Relaxed structures from a DFT study of H2S adsorbed on bare C54-TiSi2(001)

They can include metastable forms and reference structures, such as a clean host or a free molecule. Learned potentials proposed many of the starting structures, and made any amorphous part.

A slab (H2SSi64Ti32), relaxed in r2SCAN+rVV10 with the first 48 atoms held:
99
Lattice="12.5473 0 0 -1.763 12.492 0 0 0 23" pbc="T T F"
Si 4.962 0.254 5
Ti 2.242 0.781 5
Si 12.07 1.307 5
Si 9.447 1.816 5
Ti 6.727 2.342 5
Si 4.008 2.869 5
Si 1.384 3.377 5
Ti 11.212 3.904 5
Si 8.493 4.43 5
Si 5.869 4.939 5
Ti 3.15 5.465 5
Si 0.43 5.992 5
Si 10.354 6.5 5
Ti 7.635 7.027 5
Si 4.915 7.553 5
Si 2.292 8.062 5
Ti -0.428 8.588 5
Si 9.4 9.115 5
Si 6.776 9.623 5
Ti 4.057 10.15 5
Si 1.337 10.676 5
Si -1.286 11.184 5
Ti 8.542 11.711 5
Si 5.822 12.238 5
Ti 0 0 7.127
Si 9.828 0.527 7.127
Si 7.204 1.035 7.127
Ti 4.485 1.562 7.127
Si 1.765 2.088 7.127
Si 11.689 2.596 7.127
Ti 8.97 3.123 7.127
Si 6.25 3.65 7.127
Si 3.627 4.158 7.127
Ti 0.907 4.684 7.127
Si 10.735 5.211 7.127
Si 8.112 5.719 7.127
Ti 5.392 6.246 7.127
Si 2.673 6.773 7.127
Si 0.049 7.281 7.127
Ti 9.877 7.808 7.127
Si 7.157 8.334 7.127
Si 4.534 8.842 7.127
Ti 1.815 9.369 7.127
Si -0.905 9.896 7.127
Si 9.019 10.404 7.127
Ti 6.299 10.931 7.127
Si 3.58 11.457 7.127
Si 0.956 11.965 7.127
Ti 6.277 0 9.247
Ti 2.697 3.124 9.246
Ti -0.88 6.246 9.247
Ti 8.087 9.368 9.247
Si 3.538 0.576 9.29
Si 0.905 1.08 9.274
Si 8.065 2.055 9.26
Si 5.429 2.543 9.289
Si -0.034 3.694 9.313
Si 9.882 4.194 9.257
Ti 7.18 4.685 9.349
Si 4.483 5.181 9.261
Si 1.852 5.667 9.294
Si 8.933 6.825 9.29
Si 6.299 7.318 9.261
Ti 3.603 7.809 9.348
Si 0.906 8.3 9.263
Si 10.822 8.79 9.287
Si 5.354 9.948 9.29
Si 2.724 10.44 9.262
Ti 0.026 10.929 9.341
Si 9.882 11.42 9.26
Si 7.245 11.911 9.289
Ti 10.756 1.562 9.351
Si 11.273 0.021 11.389
Ti 8.599 0.732 11.383
Si 3.17 1.933 11.44
Si 10.223 3.091 11.378
Si 7.708 3.161 11.396
Ti 5.041 3.866 11.385
Ti 9.337 5.514 11.389
Si 6.658 6.214 11.393
Si 4.142 6.29 11.393
Ti 1.445 6.984 11.392
Ti 5.757 8.638 11.39
Si 3.071 9.33 11.394
Si 0.557 9.42 11.394
Ti 10.414 10.096 11.389
Ti 2.182 11.759 11.397
Si -0.514 12.422 11.386
Si 5.854 1.178 11.47
Ti 0.388 2.384 11.46
Si 2.285 4.32 11.458
Si -0.472 5.089 11.479
Si 11.24 7.442 11.458
Si 8.501 8.186 11.469
Si 7.671 10.544 11.47
Si 4.92 11.313 11.47
S 0.463 2.337 14.061
H 0.294 3.644 14.343
H 11.749 2.04 14.439

A slab (H2SSi64Ti32), relaxed in r2SCAN+rVV10 with the first 48 atoms held:
99
Lattice="12.5473 0 0 -1.763 12.492 0 0 0 23" pbc="T T F"
Si 4.962 0.254 5
Ti 2.242 0.781 5
Si 12.07 1.307 5
Si 9.447 1.816 5
Ti 6.727 2.342 5
Si 4.008 2.869 5
Si 1.384 3.377 5
Ti 11.212 3.904 5
Si 8.493 4.43 5
Si 5.869 4.939 5
Ti 3.15 5.465 5
Si 0.43 5.992 5
Si 10.354 6.5 5
Ti 7.635 7.027 5
Si 4.915 7.553 5
Si 2.292 8.062 5
Ti -0.428 8.588 5
Si 9.4 9.115 5
Si 6.776 9.623 5
Ti 4.057 10.15 5
Si 1.337 10.676 5
Si -1.286 11.184 5
Ti 8.542 11.711 5
Si 5.822 12.238 5
Ti 0 0 7.127
Si 9.828 0.527 7.127
Si 7.204 1.035 7.127
Ti 4.485 1.562 7.127
Si 1.765 2.088 7.127
Si 11.689 2.596 7.127
Ti 8.97 3.123 7.127
Si 6.25 3.65 7.127
Si 3.627 4.158 7.127
Ti 0.907 4.684 7.127
Si 10.735 5.211 7.127
Si 8.112 5.719 7.127
Ti 5.392 6.246 7.127
Si 2.673 6.773 7.127
Si 0.049 7.281 7.127
Ti 9.877 7.808 7.127
Si 7.157 8.334 7.127
Si 4.534 8.842 7.127
Ti 1.815 9.369 7.127
Si -0.905 9.896 7.127
Si 9.019 10.404 7.127
Ti 6.299 10.931 7.127
Si 3.58 11.457 7.127
Si 0.956 11.965 7.127
Ti 6.277 0 9.247
Ti 2.698 3.122 9.245
Ti -0.879 6.246 9.246
Ti 8.085 9.367 9.245
Si 3.533 0.579 9.291
Si 0.907 1.079 9.28
Si 8.065 2.054 9.262
Si 5.431 2.542 9.288
Si -0.031 3.692 9.315
Si 9.881 4.193 9.26
Ti 7.18 4.684 9.349
Si 4.482 5.182 9.259
Si 1.851 5.667 9.293
Si 8.933 6.826 9.288
Si 6.298 7.318 9.261
Ti 3.603 7.809 9.347
Si 0.907 8.3 9.264
Si 10.822 8.789 9.286
Si 5.352 9.947 9.29
Si 2.724 10.44 9.262
Ti 0.026 10.931 9.345
Si 9.887 11.415 9.255
Si 7.243 11.912 9.291
Ti 10.756 1.562 9.351
Si 11.252 0.004 11.373
Ti 8.594 0.73 11.385
Si 3.172 1.935 11.448
Si 10.239 3.097 11.389
Si 7.722 3.165 11.395
Ti 5.045 3.868 11.383
Ti 9.331 5.518 11.388
Si 6.652 6.211 11.393
Si 4.138 6.29 11.392
Ti 1.44 6.977 11.393
Ti 5.756 8.638 11.39
Si 3.069 9.327 11.394
Si 0.557 9.417 11.396
Ti 10.416 10.095 11.389
Ti 2.176 11.755 11.394
Si -0.529 12.424 11.399
Si 5.846 1.18 11.466
Ti 0.381 2.389 11.459
Si 2.3 4.32 11.454
Si -0.494 5.094 11.483
Si 11.24 7.442 11.458
Si 8.502 8.183 11.464
Si 7.671 10.536 11.474
Si 4.914 11.314 11.471
S 0.068 2.284 14.057
H 0.045 3.602 14.346
H 1.348 2.163 14.464

A slab (H2SSi64Ti32), relaxed in r2SCAN+rVV10 with the first 48 atoms held:
99
Lattice="12.5473 0 0 -1.763 12.492 0 0 0 23" pbc="T T F"
Si 4.962 0.254 5
Ti 2.242 0.781 5
Si 12.07 1.307 5
Si 9.447 1.816 5
Ti 6.727 2.342 5
Si 4.008 2.869 5
Si 1.384 3.377 5
Ti 11.212 3.904 5
Si 8.493 4.43 5
Si 5.869 4.939 5
Ti 3.15 5.465 5
Si 0.43 5.992 5
Si 10.354 6.5 5
Ti 7.635 7.027 5
Si 4.915 7.553 5
Si 2.292 8.062 5
Ti -0.428 8.588 5
Si 9.4 9.115 5
Si 6.776 9.623 5
Ti 4.057 10.15 5
Si 1.337 10.676 5
Si -1.286 11.184 5
Ti 8.542 11.711 5
Si 5.822 12.238 5
Ti 0 0 7.127
Si 9.828 0.527 7.127
Si 7.204 1.035 7.127
Ti 4.485 1.562 7.127
Si 1.765 2.088 7.127
Si 11.689 2.596 7.127
Ti 8.97 3.123 7.127
Si 6.25 3.65 7.127
Si 3.627 4.158 7.127
Ti 0.907 4.684 7.127
Si 10.735 5.211 7.127
Si 8.112 5.719 7.127
Ti 5.392 6.246 7.127
Si 2.673 6.773 7.127
Si 0.049 7.281 7.127
Ti 9.877 7.808 7.127
Si 7.157 8.334 7.127
Si 4.534 8.842 7.127
Ti 1.815 9.369 7.127
Si -0.905 9.896 7.127
Si 9.019 10.404 7.127
Ti 6.299 10.931 7.127
Si 3.58 11.457 7.127
Si 0.956 11.965 7.127
Ti 2.703 3.111 9.247
Si 6.304 7.31 9.247
Ti 8.079 9.388 9.24
Ti 4.51 12.489 9.237
Si 3.542 0.574 9.298
Si 0.922 1.056 9.255
Ti 10.736 1.577 9.326
Si 8.047 2.069 9.255
Si 5.445 2.542 9.317
Si -0.034 3.649 9.26
Si 9.874 4.2 9.295
Si 4.5 5.17 9.267
Si 1.85 5.656 9.284
Ti -0.873 6.251 9.324
Si 8.938 6.811 9.319
Ti 3.592 7.806 9.346
Si 0.898 8.325 9.268
Si 10.799 8.857 9.252
Si 5.356 9.937 9.286
Si 2.721 10.444 9.262
Ti 0.029 10.932 9.33
Si 9.853 11.452 9.256
Si 7.234 11.937 9.287
Ti 7.184 4.684 9.358
Si 6.666 6.195 11.341
Si 11.121 7.7 11.347
Si 11.268 0.118 11.367
Ti 8.56 0.772 11.385
Ti 0.408 2.341 11.404
Si 10.204 3.04 11.4
Si -0.307 4.821 11.36
Si 4.104 6.306 11.38
Ti 1.427 6.978 11.361
Si 8.489 8.201 11.447
Ti 5.789 8.624 11.393
Si 3.107 9.334 11.393
Si 0.572 9.446 11.407
Ti 10.359 10.16 11.393
Si 7.615 10.605 11.437
Si 4.983 11.274 11.442
Ti 2.214 11.767 11.4
Si -0.49 12.397 11.364
Si 5.905 1.152 11.457
Si 3.131 1.936 11.478
Si 7.556 3.202 11.471
Ti 5.023 3.886 11.457
Si 2.3 4.305 11.465
Ti 9.405 5.537 11.547
H 6.561 3.743 12.68
S 9.38 5.726 13.9
H 9.309 4.41 14.171

A slab (H2SSi64Ti32), relaxed in r2SCAN+rVV10 with the first 48 atoms held:
99
Lattice="12.5473 0 0 -1.763 12.492 0 0 0 23" pbc="T T F"
Si 4.962 0.254 5
Ti 2.242 0.781 5
Si 12.07 1.307 5
Si 9.447 1.816 5
Ti 6.727 2.342 5
Si 4.008 2.869 5
Si 1.384 3.377 5
Ti 11.212 3.904 5
Si 8.493 4.43 5
Si 5.869 4.939 5
Ti 3.15 5.465 5
Si 0.43 5.992 5
Si 10.354 6.5 5
Ti 7.635 7.027 5
Si 4.915 7.553 5
Si 2.292 8.062 5
Ti -0.428 8.588 5
Si 9.4 9.115 5
Si 6.776 9.623 5
Ti 4.057 10.15 5
Si 1.337 10.676 5
Si -1.286 11.184 5
Ti 8.542 11.711 5
Si 5.822 12.238 5
Ti 0 0 7.127
Si 9.828 0.527 7.127
Si 7.204 1.035 7.127
Ti 4.485 1.562 7.127
Si 1.765 2.088 7.127
Si 11.689 2.596 7.127
Ti 8.97 3.123 7.127
Si 6.25 3.65 7.127
Si 3.627 4.158 7.127
Ti 0.907 4.684 7.127
Si 10.735 5.211 7.127
Si 8.112 5.719 7.127
Ti 5.392 6.246 7.127
Si 2.673 6.773 7.127
Si 0.049 7.281 7.127
Ti 9.877 7.808 7.127
Si 7.157 8.334 7.127
Si 4.534 8.842 7.127
Ti 1.815 9.369 7.127
Si -0.905 9.896 7.127
Si 9.019 10.404 7.127
Ti 6.299 10.931 7.127
Si 3.58 11.457 7.127
Si 0.956 11.965 7.127
Si 3.556 0.524 9.25
Si 1.822 5.728 9.245
Ti 11.653 6.258 9.242
Ti 8.088 9.368 9.246
Ti 4.529 12.473 9.236
Si 0.908 1.078 9.292
Si 8.063 2.066 9.27
Si 5.441 2.532 9.313
Ti 2.705 3.117 9.343
Si -0.03 3.691 9.322
Si 9.877 4.197 9.254
Ti 7.178 4.679 9.334
Si 4.471 5.198 9.264
Si 8.927 6.82 9.294
Si 6.31 7.312 9.259
Ti 3.604 7.814 9.328
Si 0.885 8.324 9.259
Si 10.819 8.808 9.293
Si 5.367 9.921 9.284
Si 2.743 10.416 9.254
Ti 0.025 10.934 9.324
Si 9.88 11.423 9.256
Si 7.25 11.914 9.289
Ti 10.752 1.568 9.358
Si 2.112 4.562 11.323
Si 11.285 0.041 11.37
Ti 8.58 0.736 11.389
Si 10.196 3.086 11.365
Si 7.642 3.174 11.408
Ti 4.946 3.894 11.412
Ti 9.358 5.516 11.401
Si 6.662 6.16 11.374
Si 4.127 6.344 11.391
Ti 1.387 7.026 11.394
Si 11.212 7.464 11.441
Ti 5.79 8.614 11.404
Si 3.08 9.275 11.383
Si 0.544 9.48 11.377
Ti 10.404 10.118 11.405
Si 4.965 11.234 11.42
Ti 2.247 11.743 11.369
Si -0.469 12.404 11.391
Si 5.875 1.107 11.463
Si 3.358 1.786 11.46
Ti 0.409 2.385 11.541
Si -0.497 5.069 11.458
Si 8.533 8.192 11.462
Si 7.659 10.571 11.455
H 3.857 2.82 12.64
S 0.471 2.614 13.893
H 0.46 1.298 14.178

A slab (H2SSi64Ti32), relaxed in rev-vdW-DF2 with the first 48 atoms held:
99
Lattice="12.6175 0 0 -1.7729 12.5619 0 0 0 23.1288" pbc="T T F"
Si 4.99 0.255 5.028
Ti 2.255 0.785 5.028
Si 12.138 1.314 5.028
Si 9.5 1.826 5.028
Ti 6.765 2.355 5.028
Si 4.03 2.885 5.028
Si 1.392 3.396 5.028
Ti 11.275 3.926 5.028
Si 8.541 4.455 5.028
Si 5.902 4.967 5.028
Ti 3.168 5.496 5.028
Si 0.432 6.026 5.028
Si 10.412 6.536 5.028
Ti 7.678 7.066 5.028
Si 4.942 7.595 5.028
Si 2.305 8.107 5.028
Ti -0.43 8.636 5.028
Si 9.453 9.166 5.028
Si 6.814 9.677 5.028
Ti 4.08 10.207 5.028
Si 1.344 10.736 5.028
Si -1.293 11.247 5.028
Ti 8.59 11.777 5.028
Si 5.855 12.306 5.028
Ti 0 0 7.167
Si 9.883 0.53 7.167
Si 7.244 1.041 7.167
Ti 4.51 1.571 7.167
Si 1.775 2.1 7.167
Si 11.755 2.611 7.167
Ti 9.02 3.141 7.167
Si 6.285 3.67 7.167
Si 3.647 4.181 7.167
Ti 0.912 4.71 7.167
Si 10.795 5.24 7.167
Si 8.157 5.751 7.167
Ti 5.422 6.281 7.167
Si 2.688 6.811 7.167
Si 0.049 7.322 7.167
Ti 9.932 7.852 7.167
Si 7.197 8.381 7.167
Si 4.559 8.892 7.167
Ti 1.825 9.421 7.167
Si -0.91 9.951 7.167
Si 9.069 10.462 7.167
Ti 6.334 10.992 7.167
Si 3.6 11.521 7.167
Si 0.961 12.032 7.167
Si 3.568 0.576 9.343
Si 0.911 1.066 9.313
Si 8.108 2.068 9.31
Ti 2.711 3.14 9.3
Si -0.031 3.721 9.337
Si 9.926 4.209 9.313
Si 4.515 5.202 9.326
Si 1.857 5.706 9.338
Ti 11.727 6.281 9.299
Si 8.988 6.862 9.339
Si 6.326 7.353 9.312
Si 0.914 8.351 9.315
Si 10.877 8.842 9.34
Ti 8.135 9.422 9.299
Si 5.392 10 9.336
Si 2.736 10.489 9.316
Si 9.937 11.49 9.314
Si 7.278 11.983 9.339
Ti 4.536 12.56 9.298
Ti 10.821 1.57 9.394
Si 5.45 2.567 9.361
Ti 7.222 4.709 9.395
Ti 3.624 7.852 9.385
Ti 0.026 10.991 9.393
Ti 8.642 0.742 11.443
Ti 0.364 2.389 11.437
Si 7.749 3.189 11.444
Ti 9.399 5.537 11.437
Ti 1.445 7.026 11.45
Ti 5.803 8.683 11.443
Ti 10.469 10.163 11.444
Ti 2.205 11.811 11.447
Si 11.339 0.051 11.459
Si 5.885 1.161 11.547
Si 3.156 1.922 11.516
Si 10.293 3.083 11.461
Ti 5.026 3.89 11.506
Si 2.221 4.358 11.499
Si -0.455 5.087 11.532
Si 6.71 6.24 11.455
Si 4.157 6.368 11.455
Si 11.302 7.475 11.533
Si 8.572 8.229 11.531
Si 3.096 9.348 11.459
Si 0.553 9.482 11.46
Si 7.702 10.622 11.531
Si 4.979 11.348 11.52
Si -0.506 12.502 11.46
S 4.92 3.938 14.098
H 5.141 2.629 14.4
H 6.173 4.291 14.505

A slab (H2SSi64Ti32), relaxed in vdW-DF2 with the first 48 atoms held:
99
Lattice="12.8861 0 0 -1.8106 12.8293 0 0 0 23.621" pbc="T T F"
Si 5.096 0.261 5.135
Ti 2.303 0.802 5.135
Si 12.396 1.342 5.135
Si 9.702 1.865 5.135
Ti 6.909 2.405 5.135
Si 4.116 2.946 5.135
Si 1.421 3.468 5.135
Ti 11.515 4.009 5.135
Si 8.722 4.55 5.135
Si 6.028 5.072 5.135
Ti 3.235 5.613 5.135
Si 0.442 6.154 5.135
Si 10.634 6.676 5.135
Ti 7.841 7.217 5.135
Si 5.048 7.757 5.135
Si 2.354 8.28 5.135
Ti -0.44 8.82 5.135
Si 9.654 9.361 5.135
Si 6.959 9.883 5.135
Ti 4.166 10.424 5.135
Si 1.373 10.964 5.135
Si -1.321 11.486 5.135
Ti 8.773 12.027 5.135
Si 5.979 12.568 5.135
Ti 0 0 7.319
Si 10.093 0.541 7.319
Si 7.399 1.063 7.319
Ti 4.606 1.604 7.319
Si 1.813 2.144 7.319
Si 12.005 2.666 7.319
Ti 9.212 3.207 7.319
Si 6.419 3.749 7.319
Si 3.725 4.27 7.319
Ti 0.931 4.811 7.319
Si 11.025 5.352 7.319
Si 8.331 5.873 7.319
Ti 5.538 6.415 7.319
Si 2.745 6.956 7.319
Si 0.05 7.478 7.319
Ti 10.144 8.019 7.319
Si 7.35 8.559 7.319
Si 4.656 9.081 7.319
Ti 1.864 9.622 7.319
Si -0.929 10.163 7.319
Si 9.262 10.685 7.319
Ti 6.469 11.226 7.319
Si 3.677 11.766 7.319
Si 0.982 12.288 7.319
Si 8.374 2.087 9.421
Si 1.009 8.502 9.432
Si 3.798 0.502 9.482
Si 0.824 1.109 9.455
Si 5.407 2.708 9.518
Si -0.087 3.812 9.52
Si 10.177 4.223 9.53
Ti 7.403 4.792 9.525
Si 1.939 5.774 9.469
Si 9.337 6.913 9.474
Si 6.361 7.525 9.46
Si 10.985 9.106 9.502
Si 5.452 10.229 9.518
Si 2.831 10.643 9.526
Ti 0.052 11.207 9.524
Si 10.177 11.813 9.546
Si 7.466 12.193 9.472
Ti 6.46 0.044 9.587
Ti 11.027 1.612 9.585
Ti 2.763 3.167 9.571
Si 4.633 5.392 9.562
Ti -0.885 6.442 9.583
Ti 3.672 8.037 9.571
Ti 8.317 9.582 9.577
Si 2.143 0.466 11.371
Si 7.071 2.691 11.357
Si 7.697 6.894 11.375
Si -0.189 9.18 11.457
Ti 8.835 0.724 11.57
Ti 0.418 2.448 11.619
Ti 9.927 5.69 11.631
Ti 1.496 7.129 11.563
Ti 5.974 8.882 11.619
Ti 10.452 10.399 11.632
Ti 2.566 12.093 11.639
Si 11.81 0.174 11.719
Ti 4.92 4.05 11.73
Si 2.185 4.638 11.692
Si 4.449 6.666 11.685
Si 2.456 9.524 11.748
Si 7.748 11.084 11.691
Si 9.784 3.121 11.752
Si -0.278 4.945 11.778
Si 5.27 11.368 11.775
Si 2.92 2.523 12.487
Si 8.457 8.962 12.519
Si 6.381 0.641 12.592
Si -0.964 7.081 12.558
H 6.729 5.005 14.236
S 5.509 4.419 14.33
H 6.039 3.222 14.695

A slab (H2SSi64Ti32), relaxed in optB88-vdW with the first 48 atoms held:
99
Lattice="12.6778 0 0 -1.7814 12.6219 0 0 0 23.2392" pbc="T T F"
Si 5.014 0.257 5.052
Ti 2.265 0.789 5.052
Si 12.195 1.321 5.052
Si 9.545 1.835 5.052
Ti 6.797 2.366 5.052
Si 4.05 2.899 5.052
Si 1.398 3.412 5.052
Ti 11.329 3.945 5.052
Si 8.581 4.476 5.052
Si 5.93 4.99 5.052
Ti 3.183 5.522 5.052
Si 0.434 6.054 5.052
Si 10.462 6.568 5.052
Ti 7.714 7.1 5.052
Si 4.966 7.632 5.052
Si 2.316 8.146 5.052
Ti -0.433 8.677 5.052
Si 9.498 9.21 5.052
Si 6.847 9.723 5.052
Ti 4.099 10.256 5.052
Si 1.351 10.787 5.052
Si -1.299 11.3 5.052
Ti 8.631 11.833 5.052
Si 5.883 12.365 5.052
Ti 0 0 7.201
Si 9.93 0.532 7.201
Si 7.279 1.046 7.201
Ti 4.532 1.578 7.201
Si 1.783 2.11 7.201
Si 11.811 2.623 7.201
Ti 9.063 3.156 7.201
Si 6.315 3.688 7.201
Si 3.665 4.201 7.201
Ti 0.916 4.733 7.201
Si 10.847 5.265 7.201
Si 8.196 5.779 7.201
Ti 5.448 6.311 7.201
Si 2.701 6.843 7.201
Si 0.049 7.357 7.201
Ti 9.98 7.889 7.201
Si 7.231 8.421 7.201
Si 4.581 8.934 7.201
Ti 1.834 9.466 7.201
Si -0.914 9.999 7.201
Si 9.113 10.512 7.201
Ti 6.364 11.045 7.201
Si 3.617 11.576 7.201
Si 0.966 12.089 7.201
Si 8.151 2.081 9.347
Ti 2.725 3.158 9.333
Ti 11.782 6.307 9.338
Si 6.35 7.384 9.35
Ti 8.175 9.472 9.337
Ti 4.554 12.618 9.338
Si 3.586 0.589 9.39
Si 0.91 1.068 9.351
Si 5.472 2.578 9.41
Si -0.036 3.746 9.365
Si 9.967 4.234 9.357
Ti 7.257 4.732 9.433
Si 4.541 5.219 9.37
Si 1.873 5.72 9.37
Si 9.037 6.899 9.384
Ti 3.641 7.89 9.446
Si 0.926 8.39 9.352
Si 10.926 8.879 9.384
Si 5.413 10.058 9.363
Si 2.742 10.545 9.36
Ti 0.026 11.043 9.435
Si 9.991 11.539 9.357
Si 7.314 12.033 9.367
Ti 10.872 1.577 9.453
Si 11.443 0.024 11.517
Ti 8.713 0.747 11.465
Ti 0.329 2.399 11.457
Si 10.283 3.12 11.519
Si 7.741 3.168 11.488
Ti 5.039 3.896 11.55
Ti 9.46 5.586 11.474
Si 6.799 6.314 11.504
Si 4.247 6.38 11.506
Ti 1.492 7.056 11.469
Ti 5.8 8.725 11.46
Si 3.052 9.419 11.517
Si 0.514 9.478 11.509
Ti 10.509 10.187 11.478
Ti 2.221 11.888 11.483
Si -0.479 12.598 11.51
Si 3.107 2.003 11.608
Si 2.199 4.373 11.552
Si -0.415 5.085 11.577
Si 11.436 7.415 11.649
Si 8.53 8.371 11.649
Si 7.703 10.703 11.575
Si 5.037 11.369 11.562
Si 5.98 1.071 11.658
S 4.976 3.928 14.156
H 5.258 2.627 14.431
H 6.218 4.328 14.539

A slab (H2SSi64Ti32), relaxed in RPBE with the first 48 atoms held:
99
Lattice="12.7079 0 0 -1.7856 12.6519 0 0 0 23.2944" pbc="T T F"
Si 5.026 0.257 5.064
Ti 2.271 0.791 5.064
Si 12.225 1.324 5.064
Si 9.568 1.839 5.064
Ti 6.813 2.372 5.064
Si 4.059 2.906 5.064
Si 1.402 3.42 5.064
Ti 11.355 3.954 5.064
Si 8.602 4.487 5.064
Si 5.944 5.002 5.064
Ti 3.19 5.535 5.064
Si 0.435 6.069 5.064
Si 10.486 6.583 5.064
Ti 7.733 7.117 5.064
Si 4.978 7.65 5.064
Si 2.321 8.165 5.064
Ti -0.433 8.698 5.064
Si 9.52 9.232 5.064
Si 6.863 9.746 5.064
Ti 4.109 10.28 5.064
Si 1.354 10.813 5.064
Si -1.302 11.327 5.064
Ti 8.651 11.861 5.064
Si 5.896 12.395 5.064
Ti 0 0 7.218
Si 9.954 0.534 7.218
Si 7.296 1.048 7.218
Ti 4.542 1.582 7.218
Si 1.788 2.115 7.218
Si 11.839 2.629 7.218
Ti 9.085 3.163 7.218
Si 6.33 3.697 7.218
Si 3.673 4.211 7.218
Ti 0.919 4.744 7.218
Si 10.872 5.278 7.218
Si 8.216 5.792 7.218
Ti 5.461 6.326 7.218
Si 2.707 6.86 7.218
Si 0.05 7.374 7.218
Ti 10.003 7.908 7.218
Si 7.249 8.441 7.218
Si 4.592 8.955 7.218
Ti 1.838 9.489 7.218
Si -0.917 10.023 7.218
Si 9.134 10.537 7.218
Ti 6.38 11.071 7.218
Si 3.626 11.604 7.218
Si 0.968 12.118 7.218
Ti 6.353 -0.001 9.361
Si 3.588 0.582 9.411
Si 0.919 1.075 9.379
Si 8.161 2.083 9.375
Si 5.493 2.588 9.439
Ti 2.729 3.163 9.364
Si -0.036 3.75 9.407
Si 10 4.242 9.379
Si 4.546 5.232 9.396
Si 1.877 5.745 9.407
Ti 11.812 6.326 9.361
Si 9.048 6.911 9.409
Si 6.375 7.406 9.377
Si 0.918 8.409 9.38
Si 10.96 8.904 9.411
Ti 8.193 9.49 9.362
Si 5.426 10.073 9.407
Si 2.758 10.565 9.381
Si 10.006 11.57 9.379
Si 7.334 12.067 9.409
Ti 10.898 1.581 9.46
Ti 7.275 4.743 9.46
Ti 3.65 7.907 9.452
Ti 0.026 11.07 9.46
Si 11.42 0.042 11.533
Ti 8.7 0.748 11.527
Ti 0.366 2.407 11.52
Si 10.366 3.114 11.534
Si 7.808 3.21 11.519
Ti 9.472 5.579 11.523
Si 6.762 6.292 11.529
Si 4.189 6.403 11.525
Ti 1.453 7.075 11.533
Ti 5.848 8.745 11.527
Si 3.118 9.425 11.533
Si 0.558 9.539 11.533
Ti 10.54 10.234 11.53
Ti 2.225 11.897 11.529
Si -0.512 12.601 11.535
Si 5.923 1.176 11.618
Si 3.178 1.93 11.589
Ti 5.057 3.915 11.617
Si 2.232 4.392 11.575
Si -0.452 5.12 11.606
Si 11.38 7.532 11.606
Si 8.636 8.285 11.605
Si 7.752 10.7 11.605
Si 5.018 11.429 11.596
S 4.932 3.966 14.292
H 5.109 2.654 14.588
H 6.189 4.273 14.711

The free adsorbate (H2S), relaxed in optB88-vdW:
3
H2S
S -0.005 0.624 0.044
H -0.966 -0.317 -0.056
H 0.971 -0.306 0.012

A slab (H2SSi64Ti32), relaxed in rev-vdW-DF2 with the first 48 atoms held:
99
Lattice="12.6175 0 0 -1.7729 12.5619 0 0 0 23.1288" pbc="T T F"
Si 4.99 0.255 5.028
Ti 2.255 0.785 5.028
Si 12.138 1.314 5.028
Si 9.5 1.826 5.028
Ti 6.765 2.355 5.028
Si 4.03 2.885 5.028
Si 1.392 3.396 5.028
Ti 11.275 3.926 5.028
Si 8.541 4.455 5.028
Si 5.902 4.967 5.028
Ti 3.168 5.496 5.028
Si 0.432 6.026 5.028
Si 10.412 6.536 5.028
Ti 7.678 7.066 5.028
Si 4.942 7.595 5.028
Si 2.305 8.107 5.028
Ti -0.43 8.636 5.028
Si 9.453 9.166 5.028
Si 6.814 9.677 5.028
Ti 4.08 10.207 5.028
Si 1.344 10.736 5.028
Si -1.293 11.247 5.028
Ti 8.59 11.777 5.028
Si 5.855 12.306 5.028
Ti 0 0 7.167
Si 9.883 0.53 7.167
Si 7.244 1.041 7.167
Ti 4.51 1.571 7.167
Si 1.775 2.1 7.167
Si 11.755 2.611 7.167
Ti 9.02 3.141 7.167
Si 6.285 3.67 7.167
Si 3.647 4.181 7.167
Ti 0.912 4.71 7.167
Si 10.795 5.24 7.167
Si 8.157 5.751 7.167
Ti 5.422 6.281 7.167
Si 2.688 6.811 7.167
Si 0.049 7.322 7.167
Ti 9.932 7.852 7.167
Si 7.197 8.381 7.167
Si 4.559 8.892 7.167
Ti 1.825 9.421 7.167
Si -0.91 9.951 7.167
Si 9.069 10.462 7.167
Ti 6.334 10.992 7.167
Si 3.6 11.521 7.167
Si 0.961 12.032 7.167
Si 3.585 0.529 9.297
Si 0.912 1.069 9.321
Si 8.094 2.079 9.306
Si -0.038 3.73 9.33
Si 9.926 4.205 9.326
Si 4.504 5.224 9.329
Si 1.835 5.744 9.307
Ti 11.714 6.294 9.296
Si 8.985 6.854 9.339
Si 6.328 7.347 9.303
Si 0.897 8.369 9.308
Si 10.871 8.859 9.338
Ti 8.135 9.427 9.297
Si 5.4 9.98 9.331
Si 2.747 10.469 9.311
Si 9.934 11.496 9.31
Si 7.277 11.989 9.333
Ti 4.545 12.548 9.284
Ti 10.816 1.583 9.409
Si 5.468 2.559 9.399
Ti 2.704 3.138 9.371
Ti 7.221 4.688 9.429
Ti 3.617 7.861 9.356
Ti 0.023 10.999 9.397
Ti 8.606 0.757 11.427
Ti 0.364 2.397 11.419
Si 2.11 4.531 11.413
Ti 9.432 5.559 11.449
Si 6.7 6.214 11.407
Si 4.121 6.437 11.441
Ti 1.413 7.064 11.447
Si 0.561 9.522 11.444
Ti 10.454 10.174 11.447
Ti 2.25 11.806 11.415
Si 11.325 0.05 11.455
Si 5.929 1.091 11.539
Si 3.33 1.817 11.512
Si 10.232 3.066 11.484
Si -0.488 5.058 11.513
Si 11.302 7.512 11.514
Si 8.59 8.219 11.51
Ti 5.823 8.663 11.454
Si 3.124 9.304 11.453
Si 7.67 10.641 11.521
Si 5.009 11.287 11.479
Si -0.515 12.511 11.486
Si 7.668 3.214 11.574
Ti 4.938 3.96 11.553
H 3.819 2.815 12.713
S 6.573 3.946 13.531
H 6.402 2.697 14.065
